Relaxed surfaces of Na3BO3 (P21/c)

Miller indices refer to the conventional cell with roughly a = 5.7 Å, b = 7.5 Å, c = 9.6 Å, beta = 123.8°. A slab's termination, or an adsorbate's site, needn't be the most stable one. Unless it was free, the lattice is the bulk crystal's, which may come from another functional.

A (110) slab (12 B, 36 Na and 36 O atoms), relaxed in r2SCAN with the first 32 atoms held:
84
Lattice="9.323 0 0 3.1914 8.9853 0 0 0 27.5898" pbc="T T F"
Na 4.846 3.621 11.319
Na 10.747 5.429 11.393
Na 3.97 6.27 12.215
Na 9.87 8.078 12.288
Na 8.631 3.459 12.529
O 2.954 4.25 12.63
Na 0.399 0.457 12.735
O 8.932 5.818 12.674
O 7.535 1.255 12.808
Na 3.547 1.361 13.008
O 1.379 2.506 13.137
O 6.337 3.309 13.121
Na 6.655 5.593 13.075
B 6.442 1.942 13.322
O 5.745 8.318 13.438
B 2.192 3.547 13.557
B 9.088 6.062 14.032
O 5.535 1.291 14.151
B 4.837 7.666 14.268
Na 4.625 4.016 14.515
O 4.943 6.299 14.469
O 9.901 7.103 14.453
Na 7.732 8.248 14.581
O 3.745 8.354 14.782
Na 7.689 0.166 14.855
O 2.347 3.791 14.916
O 8.326 5.359 14.96
Na 2.648 6.15 15.061
Na 1.409 1.531 15.302
Na 7.31 3.339 15.375
Na 9.855 4.179 16.197
Na 6.433 5.988 16.27
Na 4.704 7.11 7.635
Na 9.79 1.424 8.55
O 2.908 8.087 8.584
Na 3.853 2.913 8.768
O 1.669 3.441 8.791
O 4.749 5.036 8.921
Na 2.581 5.65 8.876
Na 6.846 3.771 8.972
O 6.32 6.864 9.007
Na 9.922 7.709 8.983
B 9.821 4.036 9.268
O 9.691 5.408 9.295
O 5.812 1.845 9.433
B 5.597 5.889 9.643
O 8.854 3.205 9.834
B 3.118 8.189 9.972
B 5.032 1.007 10.225
O 0.691 0.239 10.468
Na 8.018 6.363 10.53
O 8.615 8.705 10.536
Na 7.696 1.373 10.579
O 3.837 1.529 10.723
O 11.793 7.307 10.821
Na 6.102 8.362 10.802
Na 1.75 2.279 10.866
O 5.784 5.696 11.002
O 5.495 3.913 16.588
Na 9.529 7.33 16.723
Na 5.177 1.247 16.788
O 8.809 2.302 16.768
O 7.442 8.08 16.866
Na 3.584 8.236 17.011
O 7.397 0.384 17.122
O 2.664 0.904 17.053
Na 3.261 3.246 17.06
B 6.247 8.602 17.364
B 8.161 1.42 17.618
O 2.425 6.404 17.755
B 5.682 3.719 17.946
O 5.467 7.764 18.156
O 1.588 4.2 18.294
B 10.781 5.572 18.322
Na 1.357 1.9 18.606
O 4.96 2.745 18.582
Na 4.433 5.838 18.618
Na 8.699 3.959 18.714
O 6.53 4.573 18.669
O 9.61 6.168 18.799
Na 7.426 6.696 18.822
O 8.371 1.522 19.006
Na 10.812 8.184 19.039
Na 6.575 2.499 19.955
